Relaxed point defects in AgC6F5 (Cmcm)

Each is one defect in a periodic cell, named by the atoms that it adds and removes. Nearby atoms may have rearranged, and its site needn't be the most stable one. Unless it was free, the lattice is the bulk crystal's, which may come from another functional.

C in place of one F atom (Ag8C49F39, charge -1, atomic moments summing to 1.1 μB), loosely relaxed in r2SCAN+rVV10:
96
Lattice="0 0 11.034 -9.6771 0 5.517 0 -11.2783 0" pbc="T T T"
F -2.169 -9.281 1.37
C -0.921 -8.738 1.373
C -0.835 -7.356 1.382
F -1.948 -6.587 1.391
C -6.057 -8.217 3.917
C -4.945 -7.376 3.939
C -5.978 -9.591 3.997
C -3.723 -8.039 4.026
C -4.736 -10.196 4.079
F -2.381 -10.007 4.14
C -3.595 -9.415 4.086
F -2.564 -7.33 4.061
F -0.197 -5.835 4.143
C -0.138 -4.497 4.131
F -2.497 -4.369 4.113
C -1.303 -3.748 4.115
C -1.207 -2.369 4.104
F -2.381 -1.69 4.091
C 0 -1.669 4.112
F -4.647 -0.257 4.121
Ag -0.004 -11.251 5.498
Ag -9.568 -11.246 5.498
Ag -5.255 -5.838 5.547
F -4.585 -11.1 6.877
C -9.469 -9.569 6.881
F -7.109 -9.626 6.869
F -2.454 -9.577 6.89
C -0.075 -9.564 6.885
C -8.255 -8.887 6.879
C -1.292 -8.88 6.892
C -8.05 -7.483 6.889
C -1.405 -7.503 6.901
C -6.781 -6.891 6.891
F -2.609 -6.904 6.906
C -9.268 -6.762 6.899
C -0.245 -6.743 6.9
F -9.228 -5.412 6.908
F -0.304 -5.405 6.905
C -4.917 -3.983 6.89
F -2.539 -4.045 6.89
F -7.282 -3.643 6.885
C -3.699 -3.328 6.887
C -6.013 -3.136 6.885
C -3.555 -1.954 6.883
C -5.936 -1.758 6.879
F -2.331 -1.365 6.883
C -4.689 -1.159 6.88
F -7.051 -0.992 6.871
Ag -5.26 -5.836 8.233
Ag -0.003 -11.255 8.265
Ag -9.564 -11.247 8.264
C -8.541 -2.48 9.649
C -0.004 -1.67 9.649
F -4.655 -0.255 9.635
C -4.745 -10.194 9.683
F -2.389 -10.004 9.658
C -3.605 -9.413 9.696
F -0.209 -5.834 9.667
F -7.458 -4.599 9.691
C -0.148 -4.498 9.664
F -2.507 -4.364 9.677
C -8.586 -3.86 9.662
C -1.312 -3.747 9.67
C -1.213 -2.368 9.665
F -7.304 -1.92 9.658
F -2.386 -1.685 9.671
F -7.095 -10.369 9.754
C -5.989 -9.591 9.76
C -6.07 -8.218 9.849
C -3.735 -8.038 9.766
C -4.959 -7.376 9.842
F -2.576 -7.326 9.758
F -7.322 -7.696 9.906
Ag -4.922 -5.585 11.037
F -4.805 -10.991 12.389
F -7.387 -9.297 12.392
C -8.626 -8.743 12.4
C -8.685 -7.363 12.406
F -7.575 -6.601 12.401
C -4.887 -3.88 12.409
F -2.504 -3.792 12.407
F -7.267 -3.7 12.409
C -6.045 -3.103 12.406
C -3.699 -3.147 12.403
C -3.646 -1.767 12.396
C -6.043 -1.722 12.397
C -4.832 -1.053 12.394
F -2.473 -1.102 12.391
F -7.192 -1.012 12.391
Ag -4.912 -5.583 13.781
F -7.308 -7.692 14.889
F -7.085 -10.367 15.026
F -7.468 -4.605 15.148
F -7.31 -1.925 15.144
C -8.594 -3.864 15.163
C -8.548 -2.483 15.157

C in place of one F atom (Ag8C49F39, charge -3), loosely relaxed in r2SCAN+rVV10:
96
Lattice="0 0 11.034 -9.6771 0 5.517 0 -11.2783 0" pbc="T T T"
F -2.148 -9.383 1.317
C -0.92 -8.758 1.37
C -0.902 -7.379 1.445
F -2.41 -1.205 1.387
F -2.067 -6.671 1.46
F -2.513 -3.886 1.559
C -6.004 -8.465 3.634
C -5.91 -9.827 3.729
C -4.907 -7.604 3.725
C -4.67 -10.416 3.882
C -3.543 -9.62 3.938
C -3.684 -8.251 3.866
F -4.584 -0.481 3.931
F -2.546 -7.518 4.032
F -2.321 -10.188 4.082
F -2.402 -1.669 4.126
C -0.018 -1.682 4.132
C -1.372 -3.737 4.243
C -1.238 -2.369 4.163
F -0.321 -5.858 4.304
C -0.23 -4.519 4.274
F -2.59 -4.322 4.298
Ag -5.623 -6.409 5.415
Ag -9.476 -11.178 5.455
F -4.555 -10.98 6.568
F -7.047 -9.432 6.728
F -7.019 -0.839 6.726
C -9.409 -9.501 6.82
F -2.468 -9.521 6.773
C -0.089 -9.519 6.763
C -1.301 -8.827 6.827
C -8.239 -8.749 6.816
F -2.307 -1.24 6.845
C -4.664 -1.026 6.789
C -1.412 -7.455 6.907
C -8.096 -7.32 6.915
F -2.612 -6.843 6.915
C -0.252 -6.697 6.93
C -3.539 -1.813 6.946
C -5.912 -1.605 6.897
C -9.378 -6.706 6.991
C -6.886 -6.636 7.006
F -0.31 -5.358 7.022
F -9.435 -5.344 7.045
C -6.002 -2.942 7.222
F -2.537 -3.874 7.341
F -7.283 -3.42 7.312
C -3.702 -3.151 7.253
C -4.917 -3.756 7.469
Ag -9.518 -11.267 8.2
Ag -5.367 -5.712 8.244
F -2.337 -9.913 9.541
F -4.564 -0.228 9.477
F -7.029 -10.421 9.625
C -4.689 -10.168 9.559
C -3.571 -9.357 9.599
C -5.949 -9.602 9.658
C -3.744 -7.992 9.729
C -8.588 -2.532 9.716
C -1.163 -2.313 9.748
F -7.334 -1.998 9.711
C -6.07 -8.239 9.806
C -4.984 -7.369 9.832
F -2.602 -7.246 9.759
F -0.244 -5.807 9.776
C -0.149 -4.468 9.8
C -8.665 -3.906 9.791
C -1.29 -3.682 9.838
F -2.324 -1.6 9.754
F -7.336 -7.758 9.894
F -7.559 -4.672 9.873
F -2.499 -4.272 9.942
Ag -9.67 -11.229 10.958
Ag -4.944 -5.571 11.019
F -4.7 -11.04 12.213
F -7.405 -9.258 12.217
C -8.641 -8.696 12.295
C -5.991 -1.74 12.306
C -4.763 -1.104 12.267
F -7.12 -0.997 12.261
C -8.696 -7.32 12.371
F -7.584 -6.556 12.359
F -7.271 -3.673 12.447
C -6.03 -3.114 12.413
C -3.599 -1.845 12.385
C -4.896 -3.926 12.491
C -3.691 -3.215 12.488
Ag -9.641 -11.241 13.717
Ag -4.946 -5.683 13.78
F -7.27 -7.958 14.631
F -7.012 -10.616 14.747
F -7.475 -4.616 15.147
F -7.253 -1.963 15.111
C -8.589 -3.855 15.208
C -8.513 -2.481 15.163
C -9.622 -1.627 15.185

C in place of one F atom (Ag8C49F39, charge -2, atomic moments summing to 0.5 μB), loosely relaxed in r2SCAN+rVV10:
96
Lattice="0 0 11.034 -9.6771 0 5.517 0 -11.2783 0" pbc="T T T"
F -2.166 -9.396 1.329
C -0.939 -8.775 1.371
C -0.915 -7.394 1.429
F -2.07 -6.675 1.426
F -2.509 -3.882 1.558
C -6.004 -8.428 3.66
C -4.896 -7.581 3.708
C -5.923 -9.793 3.765
C -4.686 -10.394 3.902
C -3.678 -8.233 3.869
C -3.553 -9.606 3.956
F -2.529 -7.515 3.988
F -4.611 -0.455 3.971
F -2.339 -10.183 4.093
C -1.239 -2.351 4.136
F -2.398 -1.653 4.087
C -0.016 -1.676 4.095
C -1.371 -3.723 4.231
F -0.317 -5.833 4.309
C -0.226 -4.499 4.263
F -2.584 -4.308 4.288
Ag -9.479 -11.161 5.438
Ag -5.604 -6.401 5.441
F -4.58 -10.988 6.575
F -7.04 -0.874 6.712
F -7.061 -9.469 6.801
F -2.481 -9.537 6.808
C -0.102 -9.529 6.804
C -1.318 -8.844 6.843
F -2.319 -1.233 6.836
C -4.681 -1.036 6.783
C -9.431 -9.528 6.857
C -8.253 -8.783 6.883
C -1.426 -7.468 6.908
F -2.623 -6.858 6.917
C -0.266 -6.711 6.94
C -3.549 -1.816 6.933
C -5.924 -1.629 6.88
C -8.114 -7.363 6.96
C -9.386 -6.73 6.998
C -6.902 -6.676 7.035
F -9.43 -5.367 7.044
F -0.327 -5.373 7.009
C -3.697 -3.158 7.228
C -6.003 -2.972 7.19
F -2.525 -3.869 7.324
F -7.28 -3.462 7.277
C -4.909 -3.778 7.428
Ag -9.504 -11.243 8.221
Ag -5.355 -5.73 8.243
F -2.334 -9.928 9.538
F -4.567 -0.235 9.486
C -4.685 -10.175 9.566
C -3.566 -9.365 9.597
F -7.025 -10.414 9.656
C -5.94 -9.6 9.673
C -3.728 -7.998 9.719
F -2.583 -7.257 9.74
C -8.58 -2.512 9.688
C -1.151 -2.308 9.728
F -7.331 -1.981 9.672
F -2.314 -1.608 9.709
C -6.056 -8.236 9.819
C -4.965 -7.37 9.827
F -0.205 -5.791 9.812
C -0.121 -4.457 9.791
C -8.66 -3.889 9.775
C -1.268 -3.682 9.83
F -7.319 -7.75 9.924
F -7.559 -4.654 9.851
F -2.468 -4.278 9.929
Ag -9.676 -11.22 10.95
Ag -4.939 -5.554 10.97
F -4.704 -11.041 12.207
F -7.419 -9.274 12.265
C -8.651 -8.712 12.322
C -5.989 -1.74 12.314
C -4.763 -1.1 12.28
F -7.12 -1.001 12.272
C -8.711 -7.333 12.383
F -7.605 -6.568 12.372
C -6.026 -3.116 12.422
C -3.597 -1.84 12.376
F -2.41 -1.199 12.396
C -4.89 -3.92 12.499
F -7.265 -3.678 12.461
C -3.686 -3.213 12.485
Ag -9.666 -11.227 13.728
Ag -4.927 -5.686 13.788
F -7.263 -7.916 14.632
F -7.031 -10.568 14.788
F -7.451 -4.593 15.149
C -8.494 -2.46 15.137
F -7.245 -1.936 15.051
C -9.614 -1.628 15.144
C -8.565 -3.838 15.203

F in place of one Ag atom (Ag7C48F41, charge -2), loosely relaxed in r2SCAN+rVV10:
96
Lattice="0 0 11.034 -9.6771 0 5.517 0 -11.2783 0" pbc="T T T"
F -2.474 -3.745 1.43
C -1.187 -7.361 1.516
F -2.366 -6.678 1.452
F -2.388 -9.348 1.648
C -1.153 -8.738 1.639
Ag -4.853 -5.596 2.823
F -5.171 -0.202 4.05
C -5.111 -10.143 4.097
C -3.873 -9.522 4.139
C -6.276 -9.395 4.128
C -1.159 -2.518 4.121
F -2.382 -1.905 4.06
F -2.764 -10.277 4.159
C -3.826 -8.14 4.178
C -6.171 -8.017 4.162
F -2.592 -7.579 4.22
C -4.959 -7.324 4.18
F -2.353 -4.593 4.164
F -7.315 -4.487 4.245
C -1.184 -3.897 4.157
Ag 0 -11.157 5.196
Ag -4.912 -5.639 5.565
F -4.713 -11.052 6.732
C -0.001 -9.533 6.722
F -2.402 -1.178 6.708
F -7.09 -1.028 6.748
F -2.383 -9.393 6.756
C -1.168 -8.776 6.785
F -9.673 -2.14 6.803
C -5.978 -1.763 6.801
C -3.572 -1.835 6.771
C -4.753 -1.117 6.766
C -1.196 -7.4 6.886
F -2.364 -6.72 6.922
C -0.002 -6.702 6.943
F -9.675 -5.31 6.944
C -4.832 -3.927 6.925
F -2.452 -3.873 6.89
F -7.197 -3.748 6.943
C -3.636 -3.212 6.856
C -5.994 -3.146 6.888
C -8.488 -7.36 7.039
C -9.676 -6.653 7
F -7.309 -6.675 6.982
F -0.002 -5.365 7.014
F -7.286 -9.345 7.181
C -8.522 -8.737 7.162
C -9.676 -9.488 7.273
Ag -9.676 -0.25 7.843
Ag 0 -11.275 8.019
Ag -4.82 -5.596 8.34
C -0.002 -1.727 9.206
F -2.386 -1.843 9.31
C -1.158 -2.449 9.405
C -4.576 -10.142 9.613
F -2.214 -10.015 9.631
C -3.408 -9.399 9.638
C -8.507 -2.512 9.637
F -7.287 -1.893 9.577
C -9.674 -1.761 9.633
F -4.52 -0.201 9.565
F -6.923 -10.273 9.685
C -5.812 -9.52 9.661
C -5.854 -8.138 9.699
C -3.511 -8.021 9.674
F -7.088 -7.574 9.742
C -4.72 -7.324 9.698
F -2.339 -7.34 9.689
C -9.666 -4.591 9.708
F -7.303 -4.579 9.682
C -8.476 -3.89 9.674
C -1.193 -3.805 9.661
F -9.662 -5.94 9.755
F -2.373 -4.481 9.759
C -0.006 -4.503 9.752
F -0.01 -5.848 9.873
Ag -4.761 -5.637 11.083
F -7.273 -1.181 12.227
F -4.964 -11.051 12.253
F -7.296 -9.393 12.287
C -8.511 -8.776 12.309
C -6.102 -1.836 12.29
C -3.697 -1.761 12.321
C -4.923 -1.116 12.286
F -2.587 -1.024 12.27
C -8.484 -7.399 12.409
F -7.221 -3.875 12.408
C -4.84 -3.925 12.445
C -6.037 -3.213 12.376
C -3.678 -3.145 12.407
F -7.316 -6.72 12.451
F -7.294 -1.851 14.83
C -8.524 -2.453 14.923
F -7.471 -10.008 15.16
F -7.341 -7.332 15.211
C -8.494 -3.809 15.178

F in place of one Ag atom (Ag7C48F41, charge -1, atomic moments summing to 0.8 μB), loosely relaxed in r2SCAN+rVV10:
96
Lattice="0 0 11.034 -9.6771 0 5.517 0 -11.2783 0" pbc="T T T"
F -2.365 -6.665 1.419
C 0 -6.652 1.446
F 0 -5.307 1.386
F -2.496 -3.736 1.443
C -1.194 -7.347 1.487
C -1.169 -8.724 1.629
F -2.38 -9.351 1.65
Ag -4.88 -5.631 2.803
C -1.169 -2.514 4.049
F -2.381 -1.899 4.013
C 0.001 -1.756 4.003
C -5.073 -10.17 4.135
F -2.35 -4.587 4.147
C -1.192 -3.893 4.123
F -5.12 -0.231 4.107
F -2.723 -10.276 4.173
C -3.843 -9.531 4.157
C -6.241 -9.425 4.156
C -3.804 -8.149 4.17
C -6.156 -8.044 4.166
F -2.572 -7.576 4.188
C -4.946 -7.346 4.168
F -7.317 -4.5 4.228
Ag 0.001 -11.256 5.305
Ag -4.894 -5.654 5.549
F -9.673 -0.782 6.046
F -2.349 -1.22 6.725
F -4.651 -11.063 6.8
C 0 -9.59 6.752
F -2.382 -9.461 6.782
C -1.174 -8.839 6.797
C -3.531 -1.862 6.795
C -4.701 -1.125 6.817
F -7.048 -1.045 6.842
C -1.197 -7.461 6.874
F -2.363 -6.781 6.906
C -0.003 -6.759 6.915
F -7.312 -6.662 6.941
C -4.804 -3.949 6.919
F -2.421 -3.907 6.866
C -5.954 -3.155 6.908
C -3.604 -3.24 6.857
C -5.924 -1.773 6.857
C -8.482 -7.346 7.006
F -0.005 -5.421 6.972
F -7.178 -3.736 6.954
C -8.505 -8.723 7.148
F -7.293 -9.348 7.175
C -9.676 -9.437 7.29
Ag -9.675 -0.104 8.011
Ag 0.001 -11.27 8.152
Ag -4.797 -5.63 8.321
C 0 -1.727 9.285
F -2.381 -1.828 9.405
C -1.166 -2.447 9.47
F -7.293 -1.889 9.53
C -8.474 -3.887 9.639
C -8.503 -2.508 9.565
F -4.563 -0.23 9.622
F -6.958 -10.274 9.692
C -4.609 -10.169 9.651
F -2.251 -10.049 9.683
C -5.838 -9.529 9.675
C -3.44 -9.425 9.672
C -5.876 -8.147 9.689
C -3.526 -8.045 9.683
F -7.108 -7.573 9.705
F -2.351 -7.367 9.691
C -4.734 -7.345 9.687
F -9.665 -5.925 9.736
C -9.67 -4.584 9.678
F -7.312 -4.575 9.665
F -2.368 -4.497 9.742
C -0.004 -4.516 9.72
C -1.196 -3.813 9.665
F -0.006 -5.859 9.805
Ag -4.783 -5.652 11.068
F -7.324 -1.218 12.24
F -5.023 -11.06 12.319
F -7.295 -9.455 12.305
C -8.505 -8.837 12.316
C -6.142 -1.86 12.313
C -4.973 -1.122 12.336
C -8.485 -7.458 12.393
F -7.321 -6.775 12.428
F -7.253 -3.905 12.382
C -4.87 -3.947 12.439
C -6.07 -3.238 12.375
C -3.719 -3.155 12.428
C -3.751 -1.772 12.377
F -2.627 -1.045 12.364
F -7.297 -1.832 14.923
C -8.513 -2.449 14.987
F -7.431 -10.047 15.2
F -7.331 -7.366 15.205
C -8.487 -3.815 15.182

F in place of one C atom (Ag8C47F41, charge +1), loosely relaxed in r2SCAN+rVV10:
96
Lattice="0 0 11.034 -9.6771 0 5.517 0 -11.2783 0" pbc="T T T"
C -0.039 -9.641 1.456
C -1.13 -8.789 1.494
C -1.161 -7.372 1.518
F -2.373 -6.79 1.52
C -0.107 -6.514 1.537
F -0.273 -5.226 1.48
F -2.348 -9.313 1.629
Ag -4.734 -5.555 2.738
C -5.846 -9.436 3.942
C -5.829 -8.052 3.909
C -4.652 -10.113 4.136
C -4.675 -7.283 4.061
F -2.279 -4.519 4.123
F -2.335 -1.822 4.144
C -3.504 -8.02 4.223
F -7.286 -4.538 4.188
C -1.13 -3.817 4.169
C -1.128 -2.436 4.179
F -7.298 -1.837 4.202
F -4.639 -0.173 4.162
C -3.473 -9.401 4.271
F -2.304 -7.386 4.312
F -2.304 -10.067 4.396
F -8.65 -8.496 5.197
Ag -4.787 -5.63 5.494
C -8.627 -9.317 6.22
F -7.398 -9.705 6.457
F -5.045 -11.075 6.917
C -0.095 -6.759 6.904
F -0.151 -5.42 6.888
C -4.886 -3.961 6.892
F -7.27 -3.934 6.932
F -2.508 -3.742 6.863
C -6.089 -3.257 6.918
C -3.737 -3.167 6.879
C -6.162 -1.878 6.93
C -3.766 -1.784 6.886
C -4.992 -1.137 6.911
F -2.632 -1.057 6.874
C -1.256 -7.502 7.042
F -7.356 -1.239 6.953
C -1.179 -8.881 7.071
F -8.53 -6.852 7.131
F -2.443 -6.865 7.121
F -2.353 -9.553 7.186
Ag -4.791 -5.643 8.268
Ag -9.645 -11.219 8.417
F -7.158 -10.138 9.387
F -7.184 -7.457 9.409
C -6 -9.457 9.528
C -5.982 -8.075 9.544
F -2.322 -4.596 9.609
C -1.173 -3.897 9.622
C -1.172 -2.515 9.623
F -2.378 -1.9 9.607
C -4.811 -10.155 9.67
C -4.816 -7.318 9.672
F -9.583 -5.842 9.663
C -9.6 -4.498 9.706
F -7.245 -4.464 9.737
C -8.41 -3.79 9.734
C -8.446 -2.409 9.742
C -0.001 -1.753 9.661
C -9.634 -1.676 9.725
F -4.806 -0.215 9.673
C -3.626 -9.454 9.816
C -3.649 -8.073 9.797
F -7.253 -1.766 9.759
F -2.439 -7.46 9.912
F -2.464 -10.133 9.965
Ag -4.865 -5.585 11.024
Ag -0.147 -0.143 11.109
Ag -9.654 -0.024 11.146
F -7.438 -6.67 12.129
F -7.296 -9.362 12.209
C -8.518 -8.788 12.339
C -8.553 -7.406 12.292
F -2.422 -3.732 12.344
F -4.803 -10.973 12.44
C -4.804 -3.869 12.394
C -5.978 -3.115 12.44
C -3.632 -3.112 12.375
C -3.61 -1.732 12.391
C -4.805 -1.035 12.431
F -2.444 -1.038 12.378
C -9.655 -9.586 12.495
F -7.183 -3.738 12.468
C -6.002 -1.732 12.457
F -7.165 -1.05 12.49
Ag -9.61 -0.008 13.879
F -7.007 -7.416 14.73
F -6.981 -10.151 14.823
F -9.624 -5.918 15.223
C -9.641 -4.575 15.177
C -8.451 -3.865 15.196
C -8.488 -2.484 15.201

F in place of one C atom (Ag8C47F41, charge +3), loosely relaxed in r2SCAN+rVV10:
96
Lattice="0 0 11.034 -9.6771 0 5.517 0 -11.2783 0" pbc="T T T"
C -1.152 -7.204 1.382
F -2.289 -6.509 1.364
F -2.413 -3.737 1.389
C -1.231 -8.596 1.539
C -0.16 -9.452 1.653
F -2.464 -9.07 1.68
Ag -0.202 -0.034 2.755
C -4.843 -7.321 4.003
F -7.2 -10.15 4.112
C -6.043 -9.456 4.111
C -6.029 -8.08 4.054
C -3.661 -8.079 4.087
F -2.462 -7.456 4.064
F -2.339 -4.569 4.141
C -1.199 -3.858 4.147
C -1.204 -2.478 4.14
F -2.41 -1.868 4.117
C -0.037 -1.699 4.128
C -4.839 -10.153 4.167
F -2.474 -10.137 4.213
C -3.635 -9.455 4.174
F -4.843 -0.203 4.19
Ag -4.873 -5.742 5.479
Ag -9.22 -0.126 5.45
Ag -0.01 -0.017 5.524
C -8.68 -9.821 6.697
F -9.667 -5.191 6.832
F -7.235 -3.978 6.847
F -4.966 -11.157 6.909
F -7.428 -9.569 6.9
C -0.033 -9.612 6.921
C -1.233 -8.881 6.937
C -1.281 -7.501 6.909
F -5.728 -7.206 6.882
F -8.48 -7.004 6.921
F -2.454 -6.836 6.929
C -0.089 -6.784 6.867
C -9.662 -6.483 6.88
F -0.114 -5.45 6.851
C -4.857 -4.035 6.855
F -2.487 -3.854 6.875
C -6.057 -3.315 6.859
C -3.694 -3.254 6.878
C -6.111 -1.935 6.874
C -3.7 -1.869 6.889
F -7.296 -1.272 6.88
C -4.926 -1.212 6.892
F -2.56 -1.159 6.877
F -2.414 -9.536 6.984
Ag -4.877 -5.714 8.299
Ag -0.021 -0.023 8.273
F -7.198 -10.126 9.593
F -7.213 -7.431 9.614
F -9.628 -5.855 9.594
C -0.07 -4.564 9.596
C -9.652 -4.518 9.647
C -1.25 -3.832 9.613
C -1.181 -2.451 9.609
C -8.512 -2.423 9.648
F -7.331 -1.771 9.642
F -2.349 -1.779 9.643
C -4.834 -10.123 9.713
C -6.044 -9.435 9.668
C -6.027 -8.057 9.7
F -0.115 -5.901 9.65
F -7.289 -4.466 9.653
F -2.432 -4.475 9.652
C -8.46 -3.805 9.655
F -4.826 -0.174 9.69
C -3.627 -9.426 9.792
C -3.656 -8.049 9.803
F -2.461 -7.417 9.836
C -4.842 -7.295 9.786
F -2.469 -10.106 9.869
Ag -4.852 -5.544 11.036
F -7.406 -6.74 12.345
F -4.783 -10.991 12.428
F -7.33 -9.435 12.392
C -8.54 -8.834 12.4
C -8.547 -7.452 12.371
C -4.798 -3.872 12.416
F -7.175 -3.733 12.398
C -5.982 -3.108 12.403
C -3.609 -3.114 12.413
C -6.004 -1.728 12.399
C -3.583 -1.736 12.408
F -7.153 -1.036 12.388
C -4.791 -1.045 12.413
F -2.426 -1.04 12.401
Ag -4.838 -5.576 13.761
F -7.223 -7.463 15.101
F -7.384 -4.655 15.1
C -8.512 -3.926 15.084
C -8.49 -2.548 15.069
F -7.273 -1.951 15.076
C -9.643 -1.752 15.097

F in place of one C atom (Ag8C47F41, charge -1), relaxed in r2SCAN+rVV10:
96
Lattice="0 0 11.034 -9.6771 0 5.517 0 -11.2783 0" pbc="T T T"
C -0.256 -9.646 1.33
F -2.596 -9.111 1.503
C -1.296 -8.795 1.454
C -0.92 -7.38 1.541
F -1.802 -6.381 1.621
Ag -0.08 -11.274 2.74
Ag -4.768 -5.515 2.754
C -5.909 -8.096 3.811
C -5.914 -9.476 3.879
C -4.758 -7.319 3.929
C -4.715 -10.138 4.077
C -3.586 -8.04 4.112
F -0.034 -5.857 4.149
F -2.389 -4.484 4.119
C -0.028 -4.517 4.137
C -1.222 -3.814 4.123
C -1.187 -2.432 4.117
F -2.39 -1.803 4.085
C -0.011 -1.683 4.127
F -4.691 -0.205 4.105
C -3.543 -9.418 4.189
F -2.384 -7.399 4.189
F -7.322 -4.504 4.191
F -2.366 -10.081 4.296
Ag -0.02 -11.243 5.498
F -8.2 -8.743 5.498
Ag -5.007 -5.756 5.496
C -8.737 -8.702 6.768
F -4.874 -11.071 6.852
C -0.074 -9.547 6.883
F -5.743 -7.403 6.862
C -0.262 -6.729 6.916
F -0.341 -5.39 6.931
C -4.966 -3.974 6.915
F -2.581 -3.886 6.911
F -7.346 -3.774 6.923
C -6.112 -3.188 6.905
C -3.784 -3.243 6.898
C -3.721 -1.862 6.872
C -6.109 -1.805 6.881
F -2.536 -1.206 6.856
F -7.26 -1.09 6.872
C -4.899 -1.133 6.867
F -2.453 -9.576 7.004
C -1.295 -8.873 6.959
C -1.412 -7.497 6.986
C -9.266 -7.302 7.005
F -8.515 -6.209 6.984
F -2.611 -6.891 7.054
F -7.751 -9.084 7.617
Ag 0 -11.261 8.248
Ag -5.04 -5.762 8.293
C -1.187 -2.463 9.636
F -2.396 -1.846 9.622
C -0.018 -1.702 9.611
F -4.651 -0.217 9.621
C -4.721 -10.153 9.674
F -2.363 -10.023 9.726
C -5.953 -9.527 9.73
C -3.566 -9.399 9.726
F -7.348 -4.515 9.7
F -2.367 -4.526 9.711
C -0.005 -4.533 9.724
C -8.505 -3.827 9.671
C -1.207 -3.844 9.69
C -8.52 -2.445 9.661
F -7.309 -1.834 9.668
F -7.061 -10.298 9.751
C -6.003 -8.147 9.795
C -3.662 -8.027 9.83
F -7.233 -7.578 9.8
F -2.48 -7.352 9.932
C -4.869 -7.338 9.855
Ag -4.869 -5.537 11.047
Ag -0.132 -0.015 10.995
F -7.606 -6.56 12.242
F -7.39 -9.256 12.26
C -8.63 -8.717 12.333
C -8.7 -7.336 12.335
F -5.003 -10.933 12.368
F -7.246 -3.766 12.445
C -4.86 -3.822 12.415
F -2.483 -3.605 12.399
C -6.057 -3.108 12.42
C -3.715 -3.027 12.393
C -6.13 -1.729 12.398
C -3.739 -1.647 12.375
F -7.317 -1.086 12.392
C -4.959 -0.994 12.379
F -2.604 -0.915 12.357
F -7.095 -7.477 14.641
F -7.032 -10.216 14.758
F -7.315 -1.822 15.142
C -8.488 -3.83 15.211
C -8.519 -2.449 15.161
F -9.674 -5.872 15.285

F in place of one C atom (Ag8C47F41, charge -3), loosely relaxed in r2SCAN+rVV10:
96
Lattice="0 0 11.034 -9.6771 0 5.517 0 -11.2783 0" pbc="T T T"
C -0.302 -6.46 0.928
C -1.258 -7.35 1.339
C -0.101 -9.551 1.445
C -1.235 -8.726 1.445
F -0.281 -5.169 1.442
F -2.48 -1.014 1.449
F -2.514 -6.726 1.481
C -4.792 -7.366 3.927
C -5.95 -8.134 3.995
C -3.603 -8.079 4.046
F -0.014 -5.927 4.03
C -5.946 -9.506 4.139
F -2.416 -7.426 4.091
F -2.378 -4.558 4.062
C -0.015 -4.591 4.071
C -1.206 -3.885 4.097
F -7.088 -10.22 4.188
C -4.737 -10.169 4.206
F -2.385 -10.119 4.241
C -3.557 -9.453 4.163
C -1.178 -2.508 4.155
F -2.394 -1.886 4.169
C -0.012 -1.747 4.186
F -4.711 -0.238 4.281
Ag -9.654 -11.144 5.54
Ag -4.916 -5.795 5.45
F -8.709 -6.848 6.23
F -0.139 -5.331 6.714
F -5.277 -7.572 6.832
C -1.28 -7.402 6.807
F -2.454 -6.74 6.758
C -0.105 -6.676 6.814
F -7.283 -4.045 6.837
C -4.905 -4.046 6.843
F -2.535 -3.775 6.818
F -2.412 -9.433 6.912
C -1.222 -8.777 6.895
C -6.107 -3.353 6.871
C -3.784 -3.225 6.864
C -6.221 -1.977 6.926
C -3.837 -1.846 6.913
F -7.432 -1.384 6.941
C -5.068 -1.21 6.948
F -2.714 -1.092 6.912
F -5.125 -11.152 6.984
C -0.029 -9.497 7.005
F -7.498 -9.88 7.287
C -8.705 -9.259 7.797
Ag -4.946 -5.841 8.242
Ag -9.627 -11.18 8.538
F -2.4 -10.133 9.494
F -2.297 -4.505 9.517
C -1.134 -3.818 9.55
C -3.569 -9.468 9.607
F -2.433 -7.435 9.561
F -7.333 -4.573 9.624
C -8.5 -3.89 9.627
C -1.115 -2.439 9.605
F -2.338 -1.829 9.616
C -4.74 -10.186 9.721
C -3.62 -8.092 9.659
C -8.524 -2.512 9.683
F -7.302 -1.9 9.719
F -4.709 -0.258 9.712
C -4.803 -7.38 9.809
C -5.947 -9.534 9.888
C -5.96 -8.153 9.905
F -7.158 -7.542 10.035
F -7.049 -10.283 10.077
Ag -4.763 -5.548 10.967
Ag -9.668 -0.021 11.189
F -2.472 -9.349 12.183
C -4.812 -3.848 12.339
F -7.2 -3.729 12.31
F -2.435 -3.684 12.346
C -8.569 -7.331 12.419
C -5.991 -3.106 12.358
C -3.649 -3.082 12.379
C -6.03 -1.727 12.417
C -3.636 -1.702 12.446
F -7.198 -1.052 12.419
F -4.866 -10.961 12.509
C -8.555 -8.706 12.504
F -7.437 -6.596 12.461
C -4.841 -1.021 12.465
F -7.331 -9.29 12.625
Ag -4.781 -5.568 13.726
Ag -9.668 -11.147 13.908
F -9.585 -5.84 14.872
F -7.165 -7.536 14.971
C -9.611 -4.508 15.006
F -7.254 -4.464 15.017
C -8.428 -3.793 15.06
C -8.466 -2.416 15.113
F -7.253 -1.786 15.104
C -9.636 -1.663 15.123
